Relaxed structures from a DFT study of these cases:
- the reaction HfBr2* + Cl* + HBr(g) → HfBr3* + HCl(g) at a top Hf atom (originally bonded to 4 O and 3 Cl) on chlorinated monoclinic HfO2(-111), with 9.2 Cl per nm²
- the reaction HfBr3* + Cl* → Hf vacancy + HfClBr3(g) at a top Hf atom (originally bonded to 4 O and 3 Cl) on chlorinated monoclinic HfO2(-111), with 9.2 Cl per nm²
- the reaction Hf* + 4 Cl* → Hf vacancy + HfCl4(g) at a top Hf atom (originally bonded to 4 O and 3 Cl) on chlorinated monoclinic HfO2(-111), with 9.2 Cl per nm²
- the reaction Hf* + 4 Cl* + 3 HBr(g) → Hf vacancy + HfClBr3(g) + 3 HCl(g) at a top Hf atom (originally bonded to 4 O and 3 Cl) on chlorinated monoclinic HfO2(-111), with 9.2 Cl per nm²
- a top Hf atom (originally bonded to 4 O and 3 Cl) carrying 2 Br (the surface has 2 Cl fewer) on chlorinated monoclinic HfO2(-111), with 9.2 Cl per nm²
- a top Hf atom (originally bonded to 4 O and 3 Cl) carrying 3 Br (the surface has 3 Cl fewer) on chlorinated monoclinic HfO2(-111), with 9.2 Cl per nm²

They can include metastable forms and reference structures, such as a clean host or a free molecule. Learned potentials proposed many of the starting structures, and made any amorphous part.

A slab (3 Br, 21 Cl, 36 Hf and 60 O atoms), relaxed in r2SCAN+rVV10 with the first 42 atoms held:
120
Lattice="11.8704 0 0 -4.9449 11.0328 0 0 0 30" pbc="T T F"
Cl 4.511 2.11 6
Cl -1.092 5.788 6.001
Cl 5.171 9.465 6
Cl -0.351 2.509 6.469
Cl 5.913 6.187 6.468
Cl 0.31 9.863 6.469
Cl 7.944 3.608 6.684
Cl 2.34 7.286 6.684
Cl -3.265 10.963 6.684
Cl 7.888 0.628 6.99
Cl 2.283 4.305 6.99
Cl -3.322 7.982 6.99
O 10.39 0.469 8.192
Hf 9.594 2.335 8.177
O 4.785 4.146 8.191
Hf 3.989 6.012 8.177
O -0.821 7.824 8.192
Hf -1.616 9.69 8.177
Hf 3.752 2.41 8.281
Hf -1.853 6.087 8.281
Hf 4.413 9.765 8.281
O 4.139 0.48 8.472
O -1.466 4.158 8.473
O 4.799 7.835 8.473
Hf 6.124 0.074 8.667
Hf 0.519 3.752 8.666
Hf 6.784 7.429 8.666
O 1.78 2.051 8.759
O 8.045 5.729 8.76
O 2.44 9.406 8.759
Hf 0.452 0.42 8.874
Hf 6.717 4.098 8.874
Hf 1.112 7.775 8.874
O 5.896 2.092 9.122
O 0.29 5.77 9.121
O 6.556 9.447 9.121
O -0.585 2.196 9.509
O 5.681 5.873 9.509
O 0.076 9.551 9.509
O 8.383 2.891 9.671
O 2.777 6.569 9.671
O -2.828 10.246 9.671
O 3.76 2.92 10.387
O -1.846 6.6 10.389
O 4.418 10.271 10.387
O 6.624 0.188 10.747
O 1.018 3.868 10.746
O 7.282 7.545 10.748
O 0.231 0.288 10.985
O 6.495 3.968 10.984
O 0.889 7.643 10.986
Hf 5.438 2.034 11.284
Hf -0.17 5.709 11.284
Hf 6.097 9.39 11.283
O 4.193 0.41 11.457
O -1.414 4.087 11.452
O 4.855 7.765 11.469
Hf -0.272 2.314 11.62
Hf 5.993 5.994 11.626
Hf 0.39 9.667 11.62
Hf 8.527 3.476 11.665
Hf 2.922 7.153 11.671
Hf -2.681 10.829 11.666
O 9.671 1.694 11.816
O 4.066 5.371 11.832
O -1.537 9.044 11.828
Hf 8.428 0.065 11.98
Hf 2.825 3.74 11.979
Hf -2.78 7.416 11.983
O 1.76 1.815 12.291
O 8.02 5.5 12.292
O 2.42 9.168 12.297
O 7.241 1.909 12.516
O 1.628 5.586 12.517
O -3.974 9.256 12.519
O 4.506 2.863 12.878
O -1.111 6.518 12.888
O 5.163 10.22 12.877
O -0.113 2.904 13.636
O 0.539 10.243 13.636
O 8.846 3.589 13.75
O 6.143 6.562 13.667
O -2.371 10.928 13.747
O 3.224 7.248 13.763
O 2.369 3.677 14.134
O 3.018 11.031 14.136
O -3.239 7.355 14.155
Hf 1.55 1.675 14.404
Hf 7.816 5.348 14.408
Hf 2.208 9.029 14.415
O 0.212 0.051 14.498
O 6.48 3.729 14.494
O 0.859 7.41 14.526
Hf 7.734 2.015 14.576
Hf 2.11 5.691 14.57
Hf -3.48 9.378 14.573
O 9.724 1.621 14.763
O 4.087 5.303 14.846
O -1.501 8.979 14.824
O 3.484 1.629 15.049
Hf 4.503 3.373 14.991
Hf -1.112 7.047 15.001
Hf 5.161 10.731 14.981
Hf -1.354 3.442 15.126
O -2.149 5.306 15.132
O 4.152 8.98 15.054
Hf -0.687 10.803 15.125
Hf 4.907 7.116 15.153
Cl 5.973 1.501 16.275
Cl 0.374 5.113 16.262
Br 6.663 8.871 16.514
Cl 0.281 2.13 16.598
Cl 0.966 9.559 16.598
Cl 8.644 3.209 16.823
Br 6.568 5.725 16.797
Cl -2.559 10.674 16.826
Br 2.986 6.991 17.026
Cl 9.193 0.003 17.221
Cl 3.657 3.587 17.263
Cl -1.767 7.349 17.313

A slab (3 Br, 21 Cl, 36 Hf and 60 O atoms), relaxed in r2SCAN+rVV10 with the first 42 atoms held:
120
Lattice="11.8704 0 0 -4.9449 11.0328 0 0 0 30" pbc="T T F"
Cl 4.511 2.11 6
Cl -1.092 5.788 6.001
Cl 5.171 9.465 6
Cl -0.351 2.509 6.469
Cl 5.913 6.187 6.468
Cl 0.31 9.863 6.469
Cl 7.944 3.608 6.684
Cl 2.34 7.286 6.684
Cl -3.265 10.963 6.684
Cl 7.888 0.628 6.99
Cl 2.283 4.305 6.99
Cl -3.322 7.982 6.99
O 10.39 0.469 8.192
Hf 9.594 2.335 8.177
O 4.785 4.146 8.191
Hf 3.989 6.012 8.177
O -0.821 7.824 8.192
Hf -1.616 9.69 8.177
Hf 3.752 2.41 8.281
Hf -1.853 6.087 8.281
Hf 4.413 9.765 8.281
O 4.139 0.48 8.472
O -1.466 4.158 8.473
O 4.799 7.835 8.473
Hf 6.124 0.074 8.667
Hf 0.519 3.752 8.666
Hf 6.784 7.429 8.666
O 1.78 2.051 8.759
O 8.045 5.729 8.76
O 2.44 9.406 8.759
Hf 0.452 0.42 8.874
Hf 6.717 4.098 8.874
Hf 1.112 7.775 8.874
O 5.896 2.092 9.122
O 0.29 5.77 9.121
O 6.556 9.447 9.121
O -0.585 2.196 9.509
O 5.681 5.873 9.509
O 0.076 9.551 9.509
O 8.383 2.891 9.671
O 2.777 6.569 9.671
O -2.828 10.246 9.671
O 3.759 2.924 10.369
O -1.861 6.612 10.386
O 4.444 10.276 10.419
O 6.638 0.193 10.741
O 1.004 3.868 10.738
O 7.273 7.551 10.76
O 0.231 0.288 10.997
O 6.49 3.963 10.967
O 0.882 7.648 11
Hf 5.455 2.009 11.226
Hf -0.181 5.713 11.293
Hf 6.102 9.372 11.306
O 4.2 0.413 11.449
O 4.842 7.752 11.441
O -1.42 4.074 11.456
Hf 5.961 5.973 11.545
Hf -0.274 2.307 11.631
Hf 0.392 9.663 11.637
Hf 8.531 3.453 11.672
Hf -2.683 10.847 11.681
O 9.676 1.67 11.845
O 4.055 5.363 11.832
Hf 2.896 7.16 11.752
O -1.544 9.06 11.831
Hf 2.77 3.783 11.947
Hf 8.41 0.063 11.992
Hf -2.773 7.45 11.988
O 1.76 1.85 12.306
O 7.965 5.502 12.306
O 2.443 9.189 12.286
O 7.243 1.937 12.502
O 1.579 5.594 12.512
O -3.957 9.299 12.542
O 4.503 2.844 12.8
O -1.173 6.482 12.884
O 5.157 10.127 12.965
O -0.156 2.808 13.648
O 0.515 10.174 13.617
O 2.609 -0.001 13.778
O 8.914 3.583 13.767
O 3.09 7.251 13.824
Cl 5.788 6.635 13.989
O 2.541 3.802 14.075
O -3.219 7.349 14.144
O 3.09 11.029 14.118
Hf 1.495 1.713 14.437
Hf 7.894 5.334 14.362
Hf 2.183 9.03 14.418
O 0.214 0.109 14.618
Hf 7.669 2.01 14.637
O 6.517 3.86 14.567
O 0.794 7.549 14.624
Hf -3.426 9.397 14.637
Hf 4.585 3.156 14.747
Hf 1.939 5.752 14.683
O -1.468 8.99 14.893
O 9.731 1.572 15.048
Hf -1.124 6.971 15.031
Hf 5.13 10.662 14.973
O 5.748 1.47 15.072
O 0.098 5.126 15.088
Hf -0.67 10.935 15.118
Hf -1.315 3.553 15.157
O 3.31 1.741 15.397
O -2.35 5.302 15.46
O 3.765 9.169 15.749
Cl 6.65 8.667 16.101
Cl 4.031 4.961 16.285
Cl 0.456 2.57 16.657
Cl 1.041 10.005 16.663
Cl -2.616 10.576 16.85
Cl 8.26 3.091 16.861
Cl 2.048 6.953 17.201
Cl -1.299 7.259 17.401
Br 9.932 0.022 17.797
Hf 3.617 8.799 17.777
Br 5.257 7.307 18.844
Br 2.32 9.495 19.772

A slab (3 Br, 21 Cl, 36 Hf and 60 O atoms), relaxed in r2SCAN+rVV10 with the first 42 atoms held:
120
Lattice="11.8704 0 0 -4.9449 11.0328 0 0 0 30" pbc="T T F"
Cl 4.511 2.11 6
Cl -1.092 5.788 6.001
Cl 5.171 9.465 6
Cl -0.351 2.509 6.469
Cl 5.913 6.187 6.468
Cl 0.31 9.863 6.469
Cl 7.944 3.608 6.684
Cl 2.34 7.286 6.684
Cl -3.265 10.963 6.684
Cl 7.888 0.628 6.99
Cl 2.283 4.305 6.99
Cl -3.322 7.982 6.99
O 10.39 0.469 8.192
Hf 9.594 2.335 8.177
O 4.785 4.146 8.191
Hf 3.989 6.012 8.177
O -0.821 7.824 8.192
Hf -1.616 9.69 8.177
Hf 3.752 2.41 8.281
Hf -1.853 6.087 8.281
Hf 4.413 9.765 8.281
O 4.139 0.48 8.472
O -1.466 4.158 8.473
O 4.799 7.835 8.473
Hf 6.124 0.074 8.667
Hf 0.519 3.752 8.666
Hf 6.784 7.429 8.666
O 1.78 2.051 8.759
O 8.045 5.729 8.76
O 2.44 9.406 8.759
Hf 0.452 0.42 8.874
Hf 6.717 4.098 8.874
Hf 1.112 7.775 8.874
O 5.896 2.092 9.122
O 0.29 5.77 9.121
O 6.556 9.447 9.121
O -0.585 2.196 9.509
O 5.681 5.873 9.509
O 0.076 9.551 9.509
O 8.383 2.891 9.671
O 2.777 6.569 9.671
O -2.828 10.246 9.671
O 3.756 2.929 10.384
O -1.869 6.604 10.382
O 4.446 10.271 10.409
O 6.632 0.196 10.738
O 1.013 3.853 10.743
O 7.27 7.543 10.755
O 0.249 0.301 11.007
O 6.494 3.962 10.967
O 0.874 7.644 10.995
Hf 5.448 2.019 11.252
Hf -0.188 5.704 11.278
Hf 6.111 9.373 11.296
O 4.194 0.412 11.448
O -1.416 4.073 11.466
Hf 5.957 5.967 11.549
O 4.861 7.755 11.477
Hf -0.257 2.316 11.642
Hf 0.387 9.663 11.624
Hf 8.534 3.444 11.674
Hf 2.899 7.169 11.725
Hf -2.677 10.846 11.688
O 9.688 1.669 11.836
O 4.047 5.375 11.79
O -1.554 9.056 11.826
Hf 8.409 0.065 11.975
Hf 2.822 3.766 11.992
Hf -2.777 7.44 11.984
O 7.949 5.502 12.318
O 2.43 9.201 12.259
O 1.779 1.864 12.367
O 7.262 1.921 12.496
O 1.571 5.578 12.479
O -3.972 9.282 12.537
O 4.522 2.845 12.828
O -1.177 6.489 12.879
O 5.158 10.13 12.95
O 0.485 10.159 13.607
O -0.145 2.781 13.675
O 8.941 3.58 13.767
O 3.053 7.271 13.778
O -2.362 10.98 13.779
Cl 5.663 6.442 14.081
O -3.264 7.327 14.139
O 3.077 11 14.101
O 2.714 3.963 14.199
Hf 7.875 5.302 14.371
Hf 2.161 9.033 14.4
Hf 1.452 1.645 14.478
O 6.557 3.78 14.507
O 0.192 0.066 14.631
Hf 7.659 1.981 14.635
Hf 1.838 5.788 14.579
O 0.751 7.571 14.632
Hf -3.447 9.366 14.628
Hf 4.614 3.164 14.885
O -1.507 8.961 14.936
Hf 5.104 10.633 14.946
O 9.725 1.536 15.035
O 0.033 5.106 15.019
Hf -1.158 6.953 15.043
O 5.752 1.423 15.089
Hf -0.676 10.916 15.117
Hf -1.349 3.54 15.177
O 3.293 1.709 15.339
O 9.479 5.305 15.504
O 3.77 9.13 15.709
Cl 6.603 8.604 16.062
Cl 1.028 9.91 16.634
Cl 0.443 2.569 16.671
Cl -2.669 10.58 16.842
Cl 8.316 3.058 16.856
Cl 2.54 6.536 16.924
Cl 4.716 4.165 17.026
Cl -1.024 7.161 17.42
Hf 3.847 8.616 17.698
Br 4.974 10.97 17.825
Br 5.505 7.221 18.866
Br 2.326 9.007 19.593

A slab (3 Br, 21 Cl, 36 Hf and 60 O atoms), relaxed in r2SCAN+rVV10 with the first 42 atoms held:
120
Lattice="11.8704 0 0 -4.9449 11.0328 0 0 0 30" pbc="T T F"
Cl 4.511 2.11 6
Cl -1.092 5.788 6.001
Cl 5.171 9.465 6
Cl -0.351 2.509 6.469
Cl 5.913 6.187 6.468
Cl 0.31 9.863 6.469
Cl 7.944 3.608 6.684
Cl 2.34 7.286 6.684
Cl -3.265 10.963 6.684
Cl 7.888 0.628 6.99
Cl 2.283 4.305 6.99
Cl -3.322 7.982 6.99
O 10.39 0.469 8.192
Hf 9.594 2.335 8.177
O 4.785 4.146 8.191
Hf 3.989 6.012 8.177
O -0.821 7.824 8.192
Hf -1.616 9.69 8.177
Hf 3.752 2.41 8.281
Hf -1.853 6.087 8.281
Hf 4.413 9.765 8.281
O 4.139 0.48 8.472
O -1.466 4.158 8.473
O 4.799 7.835 8.473
Hf 6.124 0.074 8.667
Hf 0.519 3.752 8.666
Hf 6.784 7.429 8.666
O 1.78 2.051 8.759
O 8.045 5.729 8.76
O 2.44 9.406 8.759
Hf 0.452 0.42 8.874
Hf 6.717 4.098 8.874
Hf 1.112 7.775 8.874
O 5.896 2.092 9.122
O 0.29 5.77 9.121
O 6.556 9.447 9.121
O -0.585 2.196 9.509
O 5.681 5.873 9.509
O 0.076 9.551 9.509
O 8.383 2.891 9.671
O 2.777 6.569 9.671
O -2.828 10.246 9.671
O 3.756 2.928 10.385
O -1.869 6.604 10.382
O 4.447 10.271 10.409
O 6.632 0.196 10.739
O 1.013 3.853 10.743
O 7.27 7.543 10.755
O 0.249 0.301 11.007
O 6.494 3.962 10.968
O 0.875 7.644 10.995
Hf 5.448 2.019 11.252
Hf -0.188 5.704 11.278
Hf 6.111 9.373 11.296
O 4.194 0.412 11.448
O -1.416 4.072 11.465
Hf 5.958 5.967 11.549
O 4.861 7.755 11.477
Hf -0.256 2.316 11.641
Hf 0.387 9.663 11.625
Hf 8.534 3.444 11.674
Hf 2.899 7.169 11.725
Hf -2.677 10.846 11.688
O 9.688 1.669 11.835
O 4.047 5.375 11.789
O -1.554 9.056 11.825
Hf 8.409 0.065 11.976
Hf 2.822 3.767 11.992
Hf -2.777 7.44 11.985
O 7.949 5.503 12.318
O 2.431 9.201 12.259
O 1.779 1.864 12.367
O 7.262 1.921 12.496
O 1.571 5.578 12.479
O -3.972 9.282 12.538
O 4.523 2.845 12.829
O -1.177 6.489 12.879
O 5.158 10.131 12.95
O 0.485 10.159 13.608
O -0.145 2.782 13.675
O 8.941 3.581 13.766
O 3.053 7.27 13.778
O -2.362 10.98 13.779
Cl 5.663 6.442 14.081
O -3.264 7.327 14.14
O 3.077 11 14.101
O 2.712 3.961 14.199
Hf 7.875 5.302 14.371
Hf 2.161 9.033 14.4
Hf 1.453 1.646 14.477
O 6.557 3.78 14.508
O 0.193 0.067 14.631
Hf 7.658 1.981 14.635
Hf 1.837 5.788 14.579
O 0.751 7.57 14.632
Hf -3.447 9.367 14.627
Hf 4.614 3.163 14.885
O -1.507 8.961 14.933
Hf 5.104 10.633 14.947
O 9.725 1.537 15.033
O 0.032 5.107 15.019
Hf -1.159 6.953 15.043
O 5.752 1.422 15.089
Hf -0.676 10.915 15.117
Hf -1.349 3.539 15.177
O 3.293 1.708 15.34
O 9.479 5.304 15.504
O 3.771 9.129 15.709
Cl 6.604 8.604 16.062
Cl 1.028 9.91 16.635
Cl 0.444 2.569 16.67
Cl -2.668 10.579 16.843
Cl 8.316 3.058 16.856
Cl 2.541 6.536 16.924
Cl 4.714 4.164 17.026
Cl -1.028 7.162 17.42
Hf 3.853 8.614 17.697
Br 4.976 10.97 17.824
Br 5.51 7.217 18.865
Br 2.332 9.005 19.592

A molecule (3 Br, 1 Cl and 1 Hf atoms), relaxed in r2SCAN+rVV10:
5
pbc="F F F"
Hf 0.001 0.01 0.023
Cl 0.155 0.921 2.126
Br 0.882 -2.272 0.067
Br 1.307 1.365 -1.541
Br -2.345 -0.024 -0.676
